Relaxed crystal structures

Th2C2Te (C2/c), relaxed in r2SCAN:
{"group": "C2/c", "cell": {"a": 14.972, "b": 4.332, "c": 6.868, "beta": 100.09}, "sites": [["Th", "8f", 0.1557, 0.202, 0.1488], ["C", "8f", 0.2234, 0.3696, 0.5309], ["Te", "4e", 0, 0.7068, 0.25]]}

Th2C2Bi (C2/c), relaxed in r2SCAN:
{"group": "C2/c", "cell": {"a": 14.974, "b": 4.464, "c": 6.895, "beta": 99.53}, "sites": [["Th", "8f", 0.1507, 0.2294, 0.1611], ["C", "8f", 0.227, 0.3709, 0.5293], ["Bi", "4e", 0, 0.726, 0.25]]}

Tb2C2Te (C2/c), relaxed in r2SCAN:
{"group": "C2/c", "cell": {"a": 14.178, "b": 4.156, "c": 7.045, "beta": 101.73}, "sites": [["Tb", "8f", 0.1524, 0.1822, 0.1399], ["C", "8f", 0.2302, 0.3731, 0.536], ["Te", "4e", 0, 0.7057, 0.25]]}

Ac2C2Te (C2/c), relaxed in r2SCAN:
{"group": "C2/c", "cell": {"a": 15.587, "b": 4.539, "c": 7.648, "beta": 101.32}, "sites": [["Ac", "8f", 0.1475, 0.2008, 0.1416], ["C", "8f", 0.2317, 0.3644, 0.53], ["Te", "4e", 0, 0.7076, 0.25]]}

La2C2Te (C2/c), relaxed in r2SCAN:
{"group": "C2/c", "cell": {"a": 15.042, "b": 4.395, "c": 7.41, "beta": 101.37}, "sites": [["La", "8f", 0.1485, 0.1986, 0.1421], ["C", "8f", 0.2313, 0.3683, 0.5311], ["Te", "4e", 0, 0.7083, 0.25]]}

Th2SnC2 (C2/c), relaxed in r2SCAN:
{"group": "C2/c", "cell": {"a": 15.89, "b": 4.322, "c": 6.497, "beta": 97.31}, "sites": [["Th", "8f", 0.1549, 0.2118, 0.1641], ["C", "8f", 0.2254, 0.3685, 0.5324], ["Sn", "4e", 0, 0.7004, 0.25]]}
